Relaxed structures from a DFT study of the reaction Br* + H* → HBr(g) (recombinative desorption) at two neighbouring top atoms (Si-Br and Si-H) on otherwise H-covered 4H-SiC(0001)

They can include metastable forms, forms that only their symmetry keeps from distorting, and reference structures, such as a clean host or a free molecule. Many lattices were held, and may come from another functional. Learned potentials proposed many of the starting structures, and made any amorphous part.

A slab (1 Br, 48 C, 23 H and 48 Si atoms), relaxed in r2SCAN+rVV10 with the first 36 atoms held:
120
Lattice="10.6518 0 0 -5.3259 9.2247 0 0 0 25" pbc="T T F"
H 1.775 0 6
H 7.101 0 6
H -0.888 1.538 6
H 4.438 1.538 6
H 1.775 3.075 6
H 7.101 3.075 6
H -0.888 4.612 6
H 4.438 4.612 6
H -3.551 6.15 6
H 1.775 6.15 6
H -0.888 7.687 6
H 4.438 7.687 6
C 1.775 0 7.08
C 7.101 0 7.08
C -0.888 1.538 7.08
C 4.438 1.538 7.08
C 1.775 3.075 7.08
C 7.101 3.075 7.08
C -0.888 4.612 7.08
C 4.438 4.612 7.08
C -3.551 6.15 7.08
C 1.775 6.15 7.08
C -0.888 7.687 7.08
C 4.438 7.687 7.08
Si 3.551 0 7.707
Si 8.877 0 7.707
Si 0.888 1.538 7.707
Si 6.213 1.538 7.707
Si -1.775 3.075 7.707
Si 3.551 3.075 7.707
Si 0.888 4.612 7.707
Si 6.213 4.612 7.707
Si -1.775 6.15 7.707
Si 3.551 6.15 7.707
Si -4.438 7.687 7.707
Si 0.888 7.687 7.707
C 3.55 0.001 9.589
C 8.877 0 9.589
C 0.888 1.538 9.59
C 6.214 1.538 9.589
C -1.774 3.075 9.589
C 3.55 3.075 9.59
C 0.888 4.612 9.59
C 6.213 4.612 9.589
C -1.775 6.15 9.589
C 3.55 6.149 9.589
C -4.438 7.687 9.589
C 0.888 7.687 9.589
Si 0.001 0.001 10.223
Si 5.326 0 10.222
Si 2.663 1.538 10.225
Si 7.989 1.538 10.223
Si 0 3.075 10.225
Si 5.325 3.075 10.224
Si -2.663 4.612 10.222
Si 2.663 4.612 10.225
Si 0.001 6.149 10.224
Si 5.325 6.149 10.223
Si -2.663 7.688 10.223
Si 2.663 7.687 10.223
C 0.001 0 12.114
C 5.325 0 12.111
C 2.663 1.537 12.118
C 7.99 1.537 12.111
C 0.001 3.074 12.118
C 5.325 3.074 12.114
C -2.662 4.611 12.111
C 2.663 4.611 12.117
C 0.001 6.148 12.114
C 5.325 6.149 12.111
C -2.663 7.687 12.111
C 2.663 7.686 12.111
Si 0.887 1.536 12.746
Si 6.215 1.536 12.739
Si -1.775 3.074 12.744
Si 3.551 3.074 12.746
Si 0.888 4.612 12.746
Si 6.215 4.612 12.739
Si -1.776 6.149 12.739
Si 3.551 6.149 12.744
Si -4.438 7.686 12.739
Si 0.888 7.687 12.739
Si -1.775 9.223 12.744
Si 3.55 9.223 12.739
C 0.888 1.536 14.642
C 6.216 1.537 14.62
C -1.775 3.074 14.629
C 3.551 3.074 14.643
C 0.888 4.611 14.643
C 6.216 4.611 14.62
C 3.551 6.149 14.629
C -1.776 6.151 14.62
C 0.887 7.688 14.62
C 6.212 7.684 14.62
C -1.775 9.224 14.629
C 3.55 9.221 14.62
Si 1.776 3.073 15.229
Si 7.1 3.074 15.245
Si -3.55 6.148 15.242
Si -0.887 7.685 15.245
Si 4.439 7.687 15.245
Si 1.776 9.224 15.242
Si 4.447 1.53 15.253
Si 9.755 1.532 15.253
Si -0.897 4.615 15.253
Si 4.446 4.618 15.253
Si 1.777 6.159 15.253
Si -3.549 9.213 15.253
H 4.481 1.517 16.74
H 9.726 1.508 16.739
H 7.094 3.074 16.735
H -0.926 4.638 16.74
H 4.481 4.631 16.74
H -3.55 6.149 16.732
H 1.771 6.195 16.74
H -0.884 7.68 16.735
H 4.442 7.692 16.735
H -3.555 9.176 16.739
H 1.776 9.223 16.732
Br 1.775 3.07 17.473
